Relaxed structures from a DFT study of atomic Br adsorbed on N-terminated ε-TaN(10-11)

They can include metastable forms and reference structures, such as a clean host or a free molecule. Learned potentials proposed many of the starting structures, and made any amorphous part.

A slab (1 Br, 48 N and 48 Ta atoms), relaxed in rev-vdW-DF2 with the first 56 atoms held:
97
Lattice="10.7408 0 0 0 10.4199 0 0 0 25" pbc="T T F"
N 3.712 1.023 6
N 9.083 3.628 6
N 3.712 6.233 6
N 9.083 8.838 6
Ta 5.541 0 6.553
Ta 0.17 2.605 6.553
Ta 5.541 5.21 6.553
Ta 0.17 7.815 6.553
Ta 2.224 0 6.961
N 7.594 0.559 6.961
Ta 7.594 2.605 6.961
N 2.224 3.164 6.961
Ta 2.224 5.21 6.961
N 7.594 5.769 6.961
Ta 7.594 7.815 6.961
N 2.224 8.374 6.961
Ta 9.648 0 7.369
Ta 4.277 2.605 7.369
Ta 9.648 5.21 7.369
Ta 4.277 7.815 7.369
N 0.735 1.023 7.922
N 6.106 3.628 7.922
N 0.735 6.233 7.922
N 6.106 8.838 7.922
N 5.292 1.023 8.447
N 10.662 3.628 8.447
N 5.292 6.233 8.447
N 10.662 8.838 8.447
Ta 7.12 0 9
Ta 1.75 2.605 9
Ta 7.12 5.21 9
Ta 1.75 7.815 9
Ta 3.803 0 9.408
N 9.174 0.559 9.408
Ta 9.174 2.605 9.408
N 3.803 3.164 9.408
Ta 3.803 5.21 9.408
N 9.174 5.769 9.408
Ta 9.174 7.815 9.408
N 3.803 8.374 9.408
Ta 0.486 0 9.816
Ta 5.857 2.605 9.816
Ta 0.486 5.21 9.816
Ta 5.857 7.815 9.816
N 2.315 1.023 10.369
N 7.685 3.628 10.369
N 2.315 6.233 10.369
N 7.685 8.838 10.369
N 6.872 1.023 10.894
N 1.501 3.628 10.894
N 6.872 6.233 10.894
N 1.501 8.838 10.894
Ta 8.7 0 11.447
Ta 3.33 2.605 11.447
Ta 8.7 5.21 11.447
Ta 3.33 7.815 11.447
N 0.008 0.555 11.842
Ta 5.386 5.201 11.845
Ta 0.022 7.797 11.848
Ta 0.013 2.6 11.854
N 5.389 3.16 11.861
N 0.011 5.758 11.856
N 5.379 8.371 11.857
Ta 5.392 10.411 11.857
Ta 7.444 2.602 12.274
Ta 2.066 5.205 12.263
Ta 7.434 7.815 12.27
Ta 2.064 10.419 12.267
N 3.9 1.022 12.795
N 9.265 3.641 12.796
N 3.902 6.233 12.793
N 9.276 8.83 12.788
N 3.045 3.606 13.329
N 8.409 6.21 13.328
N 3.043 8.811 13.341
N 8.437 0.977 13.378
Ta 4.98 2.635 13.938
Ta 10.343 5.219 13.932
Ta 4.982 7.841 13.938
Ta 10.374 10.414 13.896
N 1.638 0.594 14.323
Ta 1.492 2.605 14.256
N 6.98 3.227 14.282
Ta 6.857 5.221 14.264
N 1.631 5.79 14.318
Ta 1.495 7.799 14.265
N 7.015 8.411 14.333
Ta 6.845 10.417 14.323
Ta 3.728 0.035 14.594
Ta 3.725 5.245 14.594
Ta 9.114 7.821 14.586
Ta 9.088 2.613 14.651
N 0.002 8.799 15.149
N 5.322 1.012 15.171
N 0.005 3.567 15.155
N 5.364 6.198 15.158
Br 8.272 1.087 16.616

A slab (48 N and 48 Ta atoms), relaxed in rev-vdW-DF2 with the first 56 atoms held:
96
Lattice="10.7408 0 0 0 10.4199 0 0 0 22.5" pbc="T T F"
N 3.712 1.023 6
N 9.083 3.628 6
N 3.712 6.233 6
N 9.083 8.838 6
Ta 5.541 0 6.553
Ta 0.17 2.605 6.553
Ta 5.541 5.21 6.553
Ta 0.17 7.815 6.553
Ta 2.224 0 6.961
N 7.594 0.559 6.961
Ta 7.594 2.605 6.961
N 2.224 3.164 6.961
Ta 2.224 5.21 6.961
N 7.594 5.769 6.961
Ta 7.594 7.815 6.961
N 2.224 8.374 6.961
Ta 9.648 0 7.369
Ta 4.277 2.605 7.369
Ta 9.648 5.21 7.369
Ta 4.277 7.815 7.369
N 0.735 1.023 7.922
N 6.106 3.628 7.922
N 0.735 6.233 7.922
N 6.106 8.838 7.922
N 5.292 1.023 8.447
N 10.662 3.628 8.447
N 5.292 6.233 8.447
N 10.662 8.838 8.447
Ta 7.12 0 9
Ta 1.75 2.605 9
Ta 7.12 5.21 9
Ta 1.75 7.815 9
Ta 3.803 0 9.408
N 9.174 0.559 9.408
Ta 9.174 2.605 9.408
N 3.803 3.164 9.408
Ta 3.803 5.21 9.408
N 9.174 5.769 9.408
Ta 9.174 7.815 9.408
N 3.803 8.374 9.408
Ta 0.486 0 9.816
Ta 5.857 2.605 9.816
Ta 0.486 5.21 9.816
Ta 5.857 7.815 9.816
N 2.315 1.023 10.369
N 7.685 3.628 10.369
N 2.315 6.233 10.369
N 7.685 8.838 10.369
N 6.872 1.023 10.894
N 1.501 3.628 10.894
N 6.872 6.233 10.894
N 1.501 8.838 10.894
Ta 8.7 0 11.447
Ta 3.33 2.605 11.447
Ta 8.7 5.21 11.447
Ta 3.33 7.815 11.447
N 0.009 0.552 11.856
Ta 0.019 2.591 11.851
N 5.38 3.157 11.856
Ta 5.39 5.196 11.851
N 0.009 5.761 11.857
Ta 0.019 7.801 11.851
N 5.38 8.367 11.857
Ta 5.39 10.406 11.851
Ta 7.436 2.603 12.267
Ta 2.066 5.207 12.267
Ta 7.436 7.812 12.267
Ta 2.066 10.418 12.267
N 3.904 1.022 12.794
N 9.274 3.627 12.794
N 3.903 6.231 12.795
N 9.274 8.836 12.794
N 8.411 1 13.339
N 3.041 3.605 13.339
N 8.411 6.21 13.339
N 3.041 8.815 13.339
Ta 10.352 0.024 13.934
Ta 4.981 2.629 13.933
Ta 10.35 5.234 13.934
Ta 4.98 7.839 13.934
N 1.636 0.595 14.322
Ta 1.49 2.604 14.269
N 7.005 3.199 14.322
Ta 6.86 5.208 14.269
N 1.635 5.802 14.322
Ta 1.491 7.811 14.268
N 7.005 8.408 14.323
Ta 6.861 10.417 14.268
Ta 3.733 0.034 14.595
Ta 9.102 2.639 14.594
Ta 3.732 5.244 14.595
Ta 9.104 7.849 14.595
N 5.374 0.988 15.155
N 0.002 3.593 15.156
N 5.373 6.198 15.156
N 0.004 8.802 15.155
